Relaxed structures from a DFT study of interstitial O at the asymmetric 33.6° grain boundary (-2 -13 5)/(-3 -3 2) (Σ33) in bcc Mo

They can include metastable forms and reference structures, such as a clean host or a free molecule. Learned potentials proposed many of the starting structures, and made any amorphous part.

The boundary with its guest (Mo280O2), relaxed in r2SCAN:
282
Lattice="10.4499 0 0.0037 0 13.3676 -0.0071 4.3758 5.6682 31.903" pbc="T T T"
Mo 2.848 9.287 0.102
Mo 8.072 9.284 0.1
Mo 3.33 1.114 0.344
Mo 8.554 1.112 0.344
Mo 3.8 6.314 0.564
Mo 9.024 6.313 0.564
Mo 4.271 11.512 0.779
Mo 9.495 11.511 0.776
Mo 4.754 3.343 1.02
Mo 9.978 3.343 1.016
Mo 5.225 8.538 1.221
Mo 10.449 8.541 1.222
Mo 0.477 0.374 1.455
Mo 5.701 0.372 1.461
Mo 0.955 5.569 1.685
Mo 6.18 5.567 1.685
Mo 1.421 10.772 1.909
Mo 6.644 10.769 1.901
Mo 1.904 2.604 2.14
Mo 7.127 2.603 2.135
Mo 2.376 7.796 2.346
Mo 7.601 7.793 2.343
Mo 2.85 13.002 2.579
Mo 8.076 12.999 2.575
Mo 3.337 4.826 2.805
Mo 8.561 4.823 2.802
Mo 3.79 10.029 3.012
Mo 9.017 10.026 3.009
Mo 4.277 1.864 3.271
Mo 9.504 1.862 3.268
Mo 4.746 7.05 3.468
Mo 9.972 7.05 3.469
Mo 10.442 12.249 3.682
Mo 5.211 12.252 3.682
Mo 5.72 4.083 3.945
Mo 10.945 4.087 3.945
Mo 0.942 9.275 4.124
Mo 6.164 9.274 4.121
Mo 1.421 1.119 4.359
Mo 6.649 1.113 4.374
Mo 1.895 6.29 4.577
Mo 7.118 6.29 4.577
Mo 2.357 11.513 4.834
Mo 7.583 11.502 4.817
Mo 2.87 3.365 5.061
Mo 8.101 3.371 5.056
Mo 3.317 8.539 5.247
Mo 8.545 8.54 5.24
Mo 9.033 13.741 5.481
Mo 3.796 13.751 5.494
Mo 4.283 5.534 5.704
Mo 9.51 5.543 5.698
Mo 4.686 10.747 5.892
Mo 9.92 10.742 5.907
Mo 5.238 2.635 6.201
Mo 10.465 2.639 6.2
Mo 5.685 7.811 6.354
Mo 10.912 7.82 6.363
Mo 0.93 13.003 6.547
Mo 6.136 12.977 6.511
Mo 1.475 4.804 6.913
Mo 6.705 4.794 6.917
Mo 7.091 9.949 7.024
Mo 1.869 9.964 7.034
Mo 2.383 1.972 7.228
Mo 7.686 1.969 7.239
Mo 2.837 7.068 7.365
Mo 8.069 7.077 7.369
Mo 8.468 12.309 7.734
Mo 3.195 12.425 7.788
Mo 3.841 4.047 8.181
Mo 9.062 4.051 8.181
Mo 4.182 9.091 8.306
Mo 9.401 9.109 8.286
Mo 5.286 6.306 8.437
Mo 10.514 6.311 8.44
O 6.957 13.736 8.405
Mo 10.341 14.447 8.397
Mo 4.973 14.457 8.373
Mo 5.405 11.304 8.589
Mo 10.695 11.408 8.609
Mo 2.591 6.095 9.665
Mo 7.818 6.105 9.672
Mo 2.697 10.696 9.746
Mo 7.917 10.684 9.742
Mo 2.624 15.067 9.738
Mo 7.898 1.766 9.792
Mo 11.632 3.864 10.016
Mo 6.524 8.45 10.01
Mo 11.756 8.463 10.005
Mo 6.426 3.89 10.067
Mo 6.564 12.891 10.375
Mo 11.798 12.914 10.385
Mo 4.999 6.144 10.954
Mo 10.232 6.153 10.956
Mo 5.069 10.583 11.03
Mo 10.299 10.577 11.024
Mo 5.035 15.125 10.987
Mo 10.26 15.128 10.968
Mo 3.58 3.92 11.531
Mo 3.623 8.362 11.514
Mo 8.85 8.37 11.516
Mo 8.824 3.944 11.555
Mo 3.692 12.864 11.575
Mo 8.906 12.86 11.581
Mo 2.154 6.168 12.236
Mo 7.382 6.172 12.239
Mo 2.213 10.61 12.319
Mo 7.436 10.611 12.318
Mo 2.187 15.104 12.305
Mo 7.411 15.102 12.31
Mo 5.99 3.952 12.902
Mo 11.213 3.951 12.901
Mo 6 8.377 12.89
Mo 11.225 8.378 12.89
Mo 6.006 12.852 12.967
Mo 11.237 12.861 12.969
Mo 4.548 6.159 13.58
Mo 9.777 6.165 13.584
Mo 4.575 10.609 13.626
Mo 9.799 10.612 13.626
Mo 4.559 15.098 13.617
Mo 9.785 15.096 13.616
Mo 3.146 8.381 14.247
Mo 8.373 8.381 14.247
Mo 3.14 3.951 14.253
Mo 8.365 3.952 14.258
Mo 3.159 12.856 14.281
Mo 8.386 12.859 14.278
Mo 6.933 6.168 14.925
Mo 12.158 6.167 14.926
Mo 6.948 10.615 14.953
Mo 12.174 10.615 14.95
Mo 6.941 15.085 14.96
Mo 12.167 15.085 14.959
Mo 5.52 3.938 15.606
Mo 10.748 3.938 15.606
Mo 5.519 8.39 15.603
Mo 10.744 8.391 15.601
Mo 5.533 12.852 15.63
Mo 10.759 12.853 15.633
Mo 4.078 6.166 16.272
Mo 9.304 6.167 16.274
Mo 4.093 10.628 16.303
Mo 9.318 10.629 16.301
Mo 4.089 15.08 16.298
Mo 9.317 15.081 16.299
Mo 2.67 3.934 16.946
Mo 7.896 3.934 16.945
Mo 2.663 8.404 16.954
Mo 7.889 8.404 16.951
Mo 2.679 12.852 16.978
Mo 7.904 12.851 16.98
Mo 6.451 6.16 17.626
Mo 11.678 6.163 17.623
Mo 6.472 15.067 17.647
Mo 6.464 10.638 17.658
Mo 11.691 10.638 17.658
Mo 11.697 15.068 17.652
Mo 5.052 3.923 18.288
Mo 10.278 3.921 18.288
Mo 5.038 8.407 18.278
Mo 10.262 8.41 18.278
Mo 5.06 12.854 18.32
Mo 10.289 12.86 18.324
Mo 3.6 6.158 18.936
Mo 8.832 6.167 18.937
Mo 3.612 10.64 19.015
Mo 8.837 10.642 19.015
Mo 3.624 15.068 19.003
Mo 8.847 15.066 19.003
Mo 7.426 3.916 19.594
Mo 12.65 3.914 19.6
Mo 7.401 8.408 19.586
Mo 12.624 8.409 19.585
Mo 7.455 12.847 19.665
Mo 12.683 12.851 19.668
Mo 5.931 6.158 20.324
Mo 11.145 6.155 20.329
Mo 6.013 15.075 20.35
Mo 5.987 10.648 20.388
Mo 11.214 10.657 20.39
Mo 11.257 15.099 20.373
Mo 4.577 3.89 20.936
Mo 9.802 3.894 20.918
Mo 4.538 8.442 20.881
Mo 9.768 8.436 20.874
Mo 4.605 12.866 20.948
Mo 9.838 12.875 20.951
Mo 3.039 6.105 21.52
Mo 8.273 6.127 21.53
Mo 8.411 15.129 21.837
Mo 3.081 10.555 21.9
Mo 8.313 10.569 21.894
Mo 3.205 15.155 21.889
Mo 6.939 17.253 22.113
Mo 12.213 3.952 22.167
Mo 6.92 8.334 22.162
Mo 12.14 8.323 22.159
Mo 7.019 12.914 22.233
Mo 12.246 12.924 22.24
Mo 4.142 7.611 23.296
Mo 9.432 7.715 23.316
Mo 4.496 4.572 23.508
Mo 9.864 4.561 23.531
O 7.869 5.299 23.495
Mo 4.323 12.707 23.464
Mo 9.551 12.713 23.468
Mo 5.436 9.91 23.619
Mo 10.655 9.928 23.599
Mo 5.775 14.968 23.723
Mo 10.996 14.972 23.723
Mo 11.642 6.594 24.116
Mo 6.369 6.71 24.17
Mo 6.768 11.942 24.535
Mo 12 11.951 24.54
Mo 12.454 17.047 24.676
Mo 7.151 17.05 24.665
Mo 7.746 9.07 24.88
Mo 12.968 9.055 24.87
Mo 8.132 14.225 24.988
Mo 13.362 14.215 24.991
Mo 8.701 6.041 25.394
Mo 13.907 6.016 25.357
Mo 3.925 11.199 25.541
Mo 9.152 11.208 25.551
Mo 4.372 16.379 25.704
Mo 9.599 16.384 25.703
Mo 4.917 8.277 25.997
Mo 10.151 8.272 26.012
Mo 5.327 13.476 26.206
Mo 10.554 13.485 26.201
Mo 5.804 5.278 26.424
Mo 11.041 5.267 26.411
Mo 6.292 10.479 26.665
Mo 11.52 10.48 26.658
Mo 6.736 15.648 26.848
Mo 11.967 15.654 26.843
Mo 7.254 7.517 27.087
Mo 12.48 7.506 27.07
Mo 7.719 12.729 27.327
Mo 12.942 12.729 27.328
Mo 8.188 17.905 27.53
Mo 13.416 17.9 27.546
Mo 8.673 9.745 27.784
Mo 13.895 9.744 27.78
Mo 3.892 14.932 27.959
Mo 9.117 14.935 27.959
Mo 4.395 6.77 28.222
Mo 9.626 6.767 28.222
Mo 4.865 11.969 28.435
Mo 10.091 11.969 28.437
Mo 5.333 17.157 28.636
Mo 10.56 17.155 28.634
Mo 5.82 8.993 28.896
Mo 11.047 8.99 28.892
Mo 6.276 14.196 29.102
Mo 11.5 14.193 29.099
Mo 6.761 6.02 29.33
Mo 11.987 6.016 29.325
Mo 7.236 11.225 29.562
Mo 12.461 11.223 29.558
Mo 7.71 16.416 29.77
Mo 12.933 16.414 29.765
Mo 8.193 8.25 30.003
Mo 13.416 8.246 29.995
Mo 13.882 13.45 30.219
Mo 8.657 13.452 30.219
Mo 9.136 18.647 30.444
Mo 14.36 18.645 30.45
Mo 4.388 10.477 30.682
Mo 9.612 10.481 30.684
Mo 4.859 15.676 30.888
Mo 10.083 15.676 30.884
Mo 5.342 7.508 31.128
Mo 10.566 7.507 31.125
Mo 5.813 12.706 31.34
Mo 11.037 12.705 31.341
Mo 6.283 17.906 31.561
Mo 11.507 17.905 31.561
Mo 6.765 9.735 31.804
Mo 11.989 9.732 31.803
